Relaxed surfaces of TaNb2SnC2 (P63/mmc)

Miller indices refer to the conventional cell with roughly a = 3.2 Å, c = 19.0 Å. A slab's termination, or an adsorbate's site, needn't be the most stable one. Unless it was free, the lattice is the bulk crystal's, which may come from another functional.

A (0001) slab (4 C, 4 Nb, 2 Sn and 2 Ta atoms), relaxed in r2SCAN with the first 7 atoms held:
12
Lattice="3.1669 0 0 -1.5834 2.7426 0 0 0 32.0575" pbc="T T F"
C 1.583 0.914 11.25
Nb 0 1.828 12.476
Sn 0 0 14.844
Nb 0 1.828 17.213
C 1.583 0.914 18.439
Ta 0 0 19.726
C 0 1.828 21.013
Nb 1.583 0.914 7.506
C 0 1.828 8.644
Ta 0 0 9.957
Nb 1.583 0.914 22.219
Sn 0 0 24.746

A (0001) slab with H added as an adsorbate (12 C, 1 H, 12 Nb, 6 Sn and 6 Ta atoms), relaxed in r2SCAN with the first 27 atoms held:
37
Lattice="0 5.4852 0 -4.7503 2.7426 0 0 0 32.0575" pbc="T T F"
Sn 0 0 6.062
Sn -1.583 2.743 6.062
Sn -3.167 5.485 6.062
Nb -1.583 0.914 8.589
Nb -3.167 3.657 8.589
Nb 0 3.657 8.589
C -3.167 1.828 9.795
C 0 1.828 9.795
C -1.583 4.571 9.795
Ta 0 0 11.082
Ta -1.583 2.743 11.082
Ta -3.167 5.485 11.082
C -1.583 0.914 12.368
C -3.167 3.657 12.368
C 0 3.657 12.368
Nb -3.167 1.828 13.594
Nb 0 1.828 13.594
Nb -1.583 4.571 13.594
Sn 0 0 15.963
Sn -1.583 2.743 15.963
Sn -3.167 5.485 15.963
Nb -3.167 1.828 18.332
Nb 0 1.828 18.332
Nb -1.583 4.571 18.332
C -1.583 0.914 19.558
C -3.167 3.657 19.558
C 0 3.657 19.558
Ta 0 0 20.823
Ta -1.583 2.743 20.874
Ta -3.167 5.485 20.874
C -3.183 1.838 22.155
C 0 1.809 22.155
C -1.567 4.58 22.155
Nb -1.56 0.9 23.332
Nb -3.191 3.643 23.332
Nb 0 3.684 23.332
H 0 0 24.333

A (0001) slab with H added as an adsorbate (12 C, 1 H, 12 Nb, 6 Sn and 6 Ta atoms), relaxed in r2SCAN with the first 27 atoms held:
37
Lattice="0 5.4852 0 -4.7503 2.7426 0 0 0 32.0575" pbc="T T F"
Sn 0 0 6.062
Sn -1.583 2.743 6.062
Sn -3.167 5.485 6.062
Nb -1.583 0.914 8.589
Nb -3.167 3.657 8.589
Nb 0 3.657 8.589
C -3.167 1.828 9.795
C 0 1.828 9.795
C -1.583 4.571 9.795
Ta 0 0 11.082
Ta -1.583 2.743 11.082
Ta -3.167 5.485 11.082
C -1.583 0.914 12.368
C -3.167 3.657 12.368
C 0 3.657 12.368
Nb -3.167 1.828 13.594
Nb 0 1.828 13.594
Nb -1.583 4.571 13.594
Sn 0 0 15.963
Sn -1.583 2.743 15.963
Sn -3.167 5.485 15.963
Nb -3.167 1.828 18.332
Nb 0 1.828 18.332
Nb -1.583 4.571 18.332
C -1.583 0.914 19.558
C -3.167 3.657 19.558
C 0 3.657 19.558
Ta -4.74 2.748 20.856
Ta -1.584 2.731 20.856
Ta -3.177 5.491 20.856
C -1.584 4.571 22.099
C -0.001 1.828 22.181
C -3.168 7.313 22.181
Nb -3.143 3.67 23.342
Nb -0.026 3.671 23.343
Nb -1.584 6.37 23.343
H -1.586 4.569 24.473
